Relaxed structures: amorphous Ge36Sb15Se44S5

A learned potential made each cell by melting and quenching, and DFT then relaxed it at 0 K.

A cell of the glass, with its volume free (Ge35S5Sb14Se43), relaxed in r2SCAN+rVV10:
97
Lattice="13.8936 0 0 0 13.8936 0 0 0 13.8936" pbc="T T T"
Ge 5.335 11.33 0.6
Se 8.414 4.29 0.77
Ge 1.894 10.358 0.796
Se 7.592 7.683 1.022
Se 8.814 11.231 1.044
Ge 3.166 0.312 1.22
Sb 0.939 12.743 1.297
Se 11.257 13.592 1.306
Ge 7.3 2.254 1.46
Ge 1.421 2.361 1.503
Se 11.77 3.399 1.723
Ge 6.004 9.256 1.904
S 11.589 7.045 1.999
Ge 13.275 8.484 1.997
Ge 12.984 1.417 2.286
Se 4.256 7.711 2.311
Se 5.226 2.662 2.541
Se 4.66 12.696 2.462
Se 12.421 10.588 2.604
S 8.753 1.314 2.912
Ge 2.602 9.27 2.913
Ge 9.053 10.094 3.178
Se 0.989 7.603 3.479
Ge 10.301 7.909 3.656
Se 6.844 9.793 4.095
Se 9.398 5.813 4.246
Se 0.452 4.089 4.342
S 6.105 5.681 4.255
Se 1.432 12.675 4.265
Se 9.791 11.941 4.5
Ge 6.215 3.458 4.583
Sb 12.347 0.663 4.864
Ge 8.333 2.114 4.945
Ge 2.783 10.775 4.929
Sb 2.914 0.999 4.962
Sb 12.11 10.928 5.248
Sb 3.726 5.63 5.353
Ge 0.535 2.112 5.702
Se 11.274 8.511 5.731
Ge 7.684 6.751 5.885
Se 6.742 0.478 5.989
Sb 13.572 5.828 6.119
Ge 10.601 2.313 6.15
Se 4.541 3.269 6.305
Se 1.049 9.699 6.31
Sb 7.226 11.822 6.597
Ge 4.445 11.488 6.705
Se 4.665 7.379 6.978
Sb 11.163 4.716 7.347
Ge 3.258 13.577 7.309
Se 7.78 4.943 7.592
Se 1.679 5.114 7.706
Se 10.14 0.734 7.889
S 1.04 13.297 7.909
Ge 0.516 11.168 8.198
Sb 1.101 2.618 8.299
Ge 7.727 1.187 8.397
Sb 2.525 8.123 8.39
Se 8.627 8.523 8.446
Se 12.078 10.995 8.448
Se 4.241 10.213 8.725
Se 12.853 7.379 9.081
Se 7.567 12.546 9.148
Se 4.332 0.631 9.197
Ge 7.476 6.61 9.387
Sb 12.46 3.274 9.522
Ge 5.082 5.479 9.958
Ge 5.225 12.398 10.201
Ge 9.072 10.101 10.286
Se 1.228 10.249 10.255
Ge 12.716 9.527 10.432
Ge 13.449 5.609 10.542
Se 3.195 3.506 10.799
Se 3.503 7.317 10.79
Se 9.265 5.312 10.918
Ge 1.95 5.47 11.376
Se 7.148 2.153 11.545
Se 10.433 13.019 11.596
Se 6.957 9.804 11.656
Ge 7.673 4.293 12.414
Se 5.75 5.69 12.419
Se 10.421 8.839 12.406
Se 0.401 13.215 12.496
Ge 5.874 12.977 12.691
Sb 0.542 1.99 12.771
Se 12.698 6.041 12.766
S 4.047 0.447 13.028
Sb 11.666 3.059 13.062
Ge 10.265 6.43 13.067
Se 3.642 10.273 13.128
Ge 4.093 3.735 13.182
Ge 10.144 0.82 13.3
Sb 12.075 11.92 13.271
Ge 7.638 0.736 13.452
Ge 8.379 9.378 13.477
Se 2.167 5.292 13.722
Se 0.365 8.773 13.755

A cell of the glass, with its volume free (Ge37S5Sb16Se45), relaxed in r2SCAN+rVV10:
103
Lattice="14.1848 0 0 0 14.1848 0 0 0 14.1848" pbc="T T T"
Ge 11.216 2.851 0.415
Ge 1.541 13.48 0.501
Ge 6.655 5.169 0.617
Se 0.117 9.749 0.611
Se 6.102 13.656 0.671
Se 9.44 1.541 1.406
Se 4.469 5.73 1.411
Se 12.491 6.138 1.353
Ge 7.907 12.222 1.36
Se 0.856 3.325 1.529
S 3.718 10.547 1.548
Ge 13.928 12.087 1.613
Ge 10.103 13.403 1.639
Sb 9.079 7.434 1.714
Ge 12.757 3.859 2.114
Ge 1.838 9.122 2.409
Sb 2.851 0.501 2.507
Se 8.072 5.081 2.534
Ge 6.759 8.511 2.757
Se 7.164 10.981 3.247
Ge 12.052 12.899 3.202
Ge 3.287 12.089 3.293
S 5.436 2.794 3.428
Se 11.497 10.533 3.628
Sb 1.548 4.721 3.684
Se 1.047 11.209 3.735
Sb 4.545 5.023 3.905
Se 0.777 0.502 4.098
Se 6.836 14.103 4.375
Ge 11.891 3.984 4.548
Se 9.652 2.949 4.673
Se 11.525 6.369 4.761
Ge 14.019 7.464 4.886
Ge 8.949 5.966 5.048
Se 8.033 8.312 4.961
Se 4.206 8.779 5.1
Ge 4.599 11.139 5.257
Ge 5.929 1.817 5.421
Ge 8.664 12.572 5.373
Sb 11.319 0.381 5.582
Sb 1.332 2.54 5.631
Ge 12.054 10.612 5.938
Ge 6.078 7.635 6.413
Se 3.839 1.313 6.511
Se 0.784 5.797 6.493
Ge 6.664 11.589 6.626
Sb 12.728 2.713 6.712
Se 13.654 9.046 6.732
Se 12.993 12.716 6.673
Se 6.749 3.407 6.971
Se 10.049 10.347 7.148
Se 2.88 11.404 7.097
Sb 9.373 3.165 7.317
Se 9.338 0.031 7.356
Se 8.93 5.856 7.536
Ge 11.087 7.199 7.943
Ge 2.24 7.268 7.868
Se 6.521 9.573 8.05
S 6.112 13.17 8.168
S 3.926 5.647 8.315
Ge 3.99 9.414 8.531
Ge 10.934 12.33 8.549
Ge 3.859 2.642 8.745
Ge 4.063 12.637 8.781
Se 1.237 3.116 8.971
Se 12.181 5.322 9.278
Se 3.021 0.337 9.856
Se 12.518 10.291 9.884
Se 0.978 6.93 10.155
Se 9.636 7.778 10.158
Se 11.658 0.486 10.282
Se 8.913 11.686 10.348
Se 6.82 5.117 10.391
Sb 14.122 13.788 10.429
Ge 4.542 5.708 10.461
Se 3.782 11.018 10.463
Se 6.57 1.157 10.626
Ge 1.278 4.586 10.788
Ge 10.425 9.906 11.038
Ge 11.275 6.23 11.246
Se 9.506 3.125 11.358
Se 4.564 7.868 11.488
Ge 7.186 3.159 11.707
Ge 13.485 11.56 11.74
Se 3.373 4.194 11.879
Sb 9.85 13.657 11.864
Ge 2.197 8.064 11.986
Sb 4.47 0.668 12.057
S 13.741 4.252 12.263
Se 12.77 7.837 12.316
Ge 1.316 10.345 12.693
Sb 5.438 12.227 12.699
Sb 0.732 1.105 12.856
Ge 10.096 4.811 13.028
Sb 8.098 6.786 13.27
Ge 13.803 6.112 13.577
Sb 10.458 9.627 13.714
Se 7.984 10.506 13.849
Ge 3.059 11.733 13.837
Sb 11.595 12.29 13.753
Se 12.541 0.916 13.895
Se 6.311 2.978 13.879
Se 1.859 6.729 13.962

A cell of the glass, with its volume free (Ge35S5Sb14Se43), relaxed in r2SCAN+rVV10:
97
Lattice="13.9406 0 0 0 13.9406 0 0 0 13.9406" pbc="T T T"
Se 2.287 4.031 0.422
Ge 4.695 11.829 0.663
Se 9.688 11.978 0.906
Se 0.23 7.118 1.174
Ge 4.498 3.413 1.341
S 6.001 13.647 1.311
S 3.288 8.645 1.375
Sb 12.331 1.044 1.484
Se 11.123 4.589 1.547
Ge 6.733 9.083 1.549
Ge 8.725 5.065 1.572
S 5.363 5.475 1.763
Se 0.345 10.995 1.85
Se 10.208 8.358 2.183
Ge 8.785 10.288 2.243
Ge 1.817 5.55 2.317
Ge 1.28 8.921 2.422
Ge 8.105 7.218 2.516
Se 7.876 3.078 2.604
Ge 4.667 10.13 2.626
Sb 10.038 13.885 3.027
Ge 12.443 6.346 3.116
Se 3.716 2.239 3.231
Ge 3.967 6.805 3.162
Ge 4.9 0.15 3.276
Sb 0.255 0.089 3.42
Se 0.198 4.566 3.744
Se 8.11 10.928 4.429
Ge 12.083 12.738 4.443
Sb 2.982 12.527 4.508
Se 6.795 0.444 4.658
Ge 8.994 3.317 4.744
Se 1.356 8.456 4.717
Ge 8.223 6.862 4.924
Se 12.017 10.44 4.89
Se 10.168 5.394 5.011
S 10.27 1.602 5.157
Sb 13.26 2.069 5.37
Ge 0.483 10.768 5.392
Se 4.207 5.052 5.577
Ge 6.553 5.388 6.068
Sb 8.906 9.094 6.214
Se 1.666 2.449 6.44
Se 4.674 11.53 6.352
Se 7.511 3.315 6.595
Ge 5.941 13.507 6.65
Ge 2.285 0.16 6.718
Se 12.526 13.753 6.684
Ge 6.144 8.872 6.92
Ge 3.847 6.114 7.74
Se 4.401 1.143 7.798
Se 3.218 8.43 7.812
Se 7.962 13.404 7.812
Se 0.459 10.665 7.878
Se 0.093 6.183 8.16
Se 6.243 6.397 8.24
Ge 0.492 13.106 8.326
Ge 11.446 8.728 8.433
Se 10.008 10.864 8.733
Se 10.678 4.046 8.914
Se 9.296 7.341 8.907
Se 6.311 10.114 9.107
Ge 2.058 4.997 9.223
Se 10.945 0.37 9.47
Ge 12.894 4.594 9.676
Ge 0.555 8.553 9.786
Ge 8.5 9.347 9.825
Se 3.143 12.289 9.92
Ge 7.186 0.104 9.973
Ge 4.647 0.237 10.106
Sb 0.618 2.546 10.076
Se 7.598 2.467 10.171
Sb 3.93 8.838 10.34
Ge 9.977 2.276 10.37
Se 12.272 8.627 10.802
Ge 10.38 12.382 10.942
Se 2.276 6.629 11.118
Se 13.887 13.552 11.549
Se 5.854 7.391 11.578
S 8.2 12.923 11.568
Se 4.988 4.061 11.674
Ge 1.845 12.235 11.986
Sb 3.554 1.799 12.095
Sb 12.947 5.646 12.11
Se 8.955 9.409 12.164
Se 1.341 9.94 12.356
Se 5.426 11.1 12.441
Se 10.433 2.271 12.739
Sb 13.675 2.9 12.672
Ge 10.642 4.675 13.046
Ge 6.732 9.161 13.001
Ge 3.909 5.974 13.066
Se 8.344 5.377 13.18
Sb 6.054 2.19 13.426
Sb 12.055 12.924 13.353
Sb 12.984 10.158 13.657
Se 2.811 13.244 13.904

A cell of the glass, with its volume free (Ge37S5Sb16Se45), relaxed in r2SCAN+rVV10:
103
Lattice="14.1376 0 0 0 14.1376 0 0 0 14.1376" pbc="T T T"
Ge 8.419 1.216 0.062
Se 13.518 9.63 0.11
Sb 2.334 0.583 0.212
Se 2.105 6.978 0.17
Se 9.115 9.003 0.176
Se 12.958 3.559 0.357
Se 6.514 6.086 0.621
Se 2.826 10.564 0.594
Ge 8.62 11.328 0.603
Sb 5.123 9.244 0.653
Se 6.227 11.614 0.891
Se 0.383 13.128 1.002
Se 9.384 3.994 1.23
Ge 5.404 1.325 1.74
Sb 1.045 3.434 1.669
Se 11.013 0.108 1.811
Ge 11.563 4.471 2.037
Se 11.923 6.827 2.033
S 3.732 14.08 2.207
Se 7.533 0.458 2.436
Ge 8.114 5.702 2.355
Se 3.975 5.315 2.487
Ge 1.448 6.027 2.582
Se 11.611 10.464 2.597
Ge 9.791 12.177 2.694
Ge 13.23 0.041 2.77
Sb 9.623 7.873 2.971
Ge 4.99 3.234 3.325
Ge 4.843 8.778 3.409
Se 1.621 11.08 3.74
Ge 7.304 11.289 3.938
Sb 0.054 2.253 4.063
S 6.988 8.948 4.077
Se 11.946 3.525 4.223
Ge 6.999 4.406 4.172
Ge 4.167 6.626 4.534
Ge 3.652 10.467 4.733
Ge 11.534 11.007 4.901
Se 5.209 12.246 4.938
Se 12.993 12.995 4.918
Se 3.56 2.479 5.043
Ge 7.548 1.043 5.054
S 8.488 3.142 5.231
Sb 12.49 6.74 5.281
Se 9.963 6.576 5.424
Se 9.706 14.101 5.509
Se 2.23 6.059 5.753
Ge 9.214 11.691 5.794
Se 6.012 5.793 5.872
Ge 0.777 11.452 6.007
Se 12.927 9.338 6.103
Ge 5.316 0.645 6.693
Sb 2.609 13.542 6.72
Se 2.703 9.623 6.831
Ge 3.765 4.233 6.879
Se 12.865 1.641 7.262
Se 5.984 9.149 7.451
Se 12.891 5.838 7.785
Ge 11.103 14.062 7.86
Sb 10.685 3.887 7.969
Ge 0.769 0.76 8.102
Se 6.544 13.055 8.087
Sb 8.384 8.701 8.203
Se 5.815 2.626 8.377
Se 1.72 2.987 8.381
Sb 9.508 11.347 8.441
Ge 3.157 11.477 8.411
Se 9.338 1.548 8.748
Sb 12.174 10.195 8.791
Ge 8.566 5.345 9.073
Ge 12.151 7.542 9.324
Ge 5.051 10.154 9.374
Se 1.379 10.568 9.786
Sb 6.497 0.662 9.931
Se 11.976 3.567 10.266
S 10.163 6.796 10.265
Ge 0.286 0.064 10.445
Se 3.812 0.152 10.423
Ge 2.862 2.379 10.43
Se 12.116 13.646 10.394
Se 3.088 6.173 10.574
Ge 8.172 9.316 10.875
S 6.45 10.907 10.934
Ge 10.162 1.988 11.064
Se 13.656 7.235 11.129
Se 8.541 4.011 11.288
Sb 4.704 4.165 11.331
Se 6.654 7.201 11.296
Sb 4.327 8.449 11.444
Se 11.319 10.252 11.459
Ge 1.08 12.153 11.558
Se 0.863 1.98 11.797
Ge 10.752 5.156 11.938
Ge 1.597 5.219 12.585
Ge 13.014 11.47 12.7
Ge 11.939 8.12 12.798
Sb 3.458 12.487 12.793
Se 9.125 12.966 12.899
Ge 1.542 9.072 13.072
Ge 8.243 6.78 13.211
Sb 11.658 13.804 13.24
Se 6.006 1.487 13.576
Se 3.56 3.92 13.604

A cell of the glass, with its volume free (Ge35S5Sb14Se43), relaxed in r2SCAN+rVV10:
97
Lattice="13.8883 0 0 0 13.8883 0 0 0 13.8883" pbc="T T T"
Ge 12.515 5.311 0.112
Se 0.702 2.5 0.239
Ge 8.107 3.235 0.25
Sb 9.321 8.34 0.356
Ge 2.517 0.629 0.651
Ge 5.816 4.285 0.691
Sb 11.345 10.288 1.122
Se 2.72 5.753 1.348
Se 10.675 6.32 1.342
S 5.196 9.409 1.426
Ge 2.052 11.274 1.423
Ge 5.515 11.666 1.472
Se 0.383 13.01 1.576
Se 9.753 2.684 1.878
Ge 12.986 8.247 2.009
Ge 1.019 2.908 2.607
S 3.649 12.388 2.555
Se 3.118 1.862 2.704
Sb 0.47 5.533 2.733
Ge 7.69 12.251 2.707
Se 1.171 9.569 2.886
Se 8.086 5.959 3.256
Sb 5.512 6.221 3.539
Ge 5.74 8.945 3.549
Se 10.813 12.904 3.566
Ge 8.484 3.621 3.662
Se 13.409 1.61 4.022
Se 7.793 10.133 3.972
Sb 6.098 2.641 4.056
Ge 6.807 0.047 4.495
Se 11.619 5.421 4.521
Ge 0.813 11.328 4.8
Se 11.139 9.283 5.069
Se 4.036 9.494 5.112
Ge 12.08 11.579 5.141
Sb 1.73 5.931 5.407
Sb 10.348 3.323 5.484
Ge 10.879 0.431 5.569
Se 4.436 13.461 5.62
Se 2.596 3.531 5.886
Ge 0.617 2.2 6.044
Se 8.415 0.344 6.293
Sb 8.229 7.057 6.264
Ge 13.131 5.442 6.37
Sb 5.427 6.193 6.447
Se 0.819 9.449 6.544
Ge 5.139 11.163 6.614
Sb 6.428 3.481 6.79
Ge 12.395 8.899 7.031
Se 0.769 0.097 7.186
Ge 8.036 11.295 7.261
Ge 10.616 11.93 7.389
Se 13.034 3.374 7.526
Sb 8.953 4.567 7.699
Ge 3.108 13.773 7.679
Ge 5.989 1.014 8.1
Se 12.171 6.803 8.064
Se 8.138 8.758 8.306
Se 3.445 11.562 8.549
Se 4.35 8.431 8.569
Ge 0.75 11.019 8.659
Se 11.771 10.3 8.842
S 3.844 1.586 8.875
Se 10.874 0.006 8.957
Se 2.071 5.564 9.244
S 7.491 12.209 9.443
Se 6.759 5.509 9.858
Ge 2.664 7.736 10.037
Ge 6.368 7.989 9.972
Se 7.399 1.906 10.075
Se 0.722 9.062 10.18
Ge 8.901 13.769 10.28
Se 1.103 2.416 10.798
Sb 12.376 2.394 10.84
Ge 8.315 10.415 11.128
Ge 0.991 4.756 11.188
Se 12.453 5.023 11.238
S 4.747 13.476 11.451
Se 9.657 7.686 11.706
Ge 8.076 5.853 11.835
Se 5.974 9.896 11.825
Se 1.359 12.968 11.766
Ge 5.952 1.349 11.979
Se 9.388 3.889 12.213
Se 3.573 7.487 12.229
Se 4.632 3.15 12.605
Sb 2.383 10.716 12.695
Se 12.318 10.905 12.692
Ge 9.573 13.67 12.748
Ge 4.915 11.754 12.928
Ge 1.774 6.242 13.128
Ge 13.368 12.973 13.195
Se 13.625 7.554 13.442
Se 8.521 11.592 13.362
Sb 12.073 1.414 13.606
Se 6.623 6.401 13.602
Se 7.486 0.87 13.774

A cell of the glass, with its volume free (Ge37S5Sb16Se45), relaxed in r2SCAN+rVV10:
103
Lattice="14.227 0 0 0 14.227 0 0 0 14.227" pbc="T T T"
Ge 2.022 0.975 0.241
Se 13.107 3.334 0.432
Se 14.184 7.486 0.358
Ge 5.362 13.322 0.387
Ge 0.072 13.748 0.409
Se 7.003 0.871 0.689
Sb 9.823 7.851 0.812
Ge 5.139 2.28 1.323
Se 3.064 5.432 1.377
Sb 1.022 11.466 1.483
Ge 12.344 8.171 1.846
Sb 4.542 9.758 1.849
Ge 7.608 5.963 1.922
Se 9.97 2.18 2.053
Sb 12.532 10.803 2.084
Ge 1.445 6.969 2.17
Ge 8.437 12.828 2.297
Ge 10.791 14.089 2.308
Ge 13.309 0.37 2.511
Sb 3.088 1.056 2.68
Sb 4.389 12.656 2.736
Sb 14 2.935 2.824
Se 6.192 3.789 2.902
S 6.233 7.299 3.319
Se 2.581 8.707 3.337
Ge 11.454 3.331 3.489
Se 8.76 10.724 3.48
Sb 4.429 5.692 3.619
Se 10.537 5.555 3.724
Se 7.375 0.265 3.872
Se 0.273 6.026 4
Se 0.512 13.487 4.101
Ge 12.435 7.313 4.278
Ge 10.795 11.434 4.586
Se 10.938 2.558 5.73
Ge 9.124 4.441 5.726
S 13.97 10.38 5.761
Se 3.291 11.062 5.843
Se 4.338 0.243 5.928
Ge 13.706 0.459 6.018
Se 10.397 9.425 6.112
Ge 7.894 14.027 6.067
Se 1.105 2.451 6.211
Se 10.181 13.464 6.478
Se 6.761 11.854 6.571
Ge 2.299 5.361 6.761
Se 4.647 4.3 7.049
Ge 12.461 4.189 7.055
Se 2.64 7.828 7.085
Ge 1.338 11.222 7.077
Se 6.44 7.727 7.222
Ge 12.432 9.649 7.249
Ge 2.594 0.985 7.253
Se 7.488 1.742 7.334
Ge 6.841 5.282 7.511
Se 10.346 5.661 7.602
Ge 4.482 12.537 7.553
Se 0.887 13.535 7.906
Se 13.11 7.56 8.146
Ge 10.031 12.232 8.545
Ge 4.434 8.756 8.646
Ge 7.864 11.06 8.621
Se 12.293 2.332 8.726
Sb 8.509 8.432 8.737
Ge 5.955 0.528 8.945
Se 12.194 11.313 8.919
Ge 1.085 8.041 8.959
S 3.551 1.564 9.229
Se 1.644 4.716 9.151
Se 1.3 10.413 9.309
Ge 4.002 3.917 9.49
Ge 9.619 2.071 9.764
Ge 9.59 4.718 9.837
Sb 7.061 5.479 10.379
S 4.126 7.279 10.411
Se 6.719 11.999 10.444
Se 10.204 13.597 10.459
Se 7.071 1.641 10.891
Ge 12.684 3.127 10.939
Ge 1.951 6.603 10.854
Se 7.372 8.014 11.066
Se 11.328 8.525 11.21
Se 13.138 5.419 11.274
Se 0.491 1.993 11.439
Ge 10.866 6.182 11.459
Ge 8.07 13.681 11.81
Se 10.718 2.48 12.092
Sb 4.83 10.199 12.102
Se 2.807 11.969 12.057
S 13.086 11.472 12.278
Ge 12.855 13.918 12.568
Sb 3.883 0.206 12.667
Sb 9.625 9.667 12.805
Sb 7.127 4.245 13.061
Sb 1.046 10.106 13.2
Se 4.628 3.168 13.324
Sb 1.231 3.404 13.533
Se 10.184 5.645 13.71
Se 3.519 8.722 13.921
Se 6.45 11.274 13.92
Ge 11.521 11.254 13.913
Se 10.698 13.571 14.036
Se 6.299 6.421 14.091
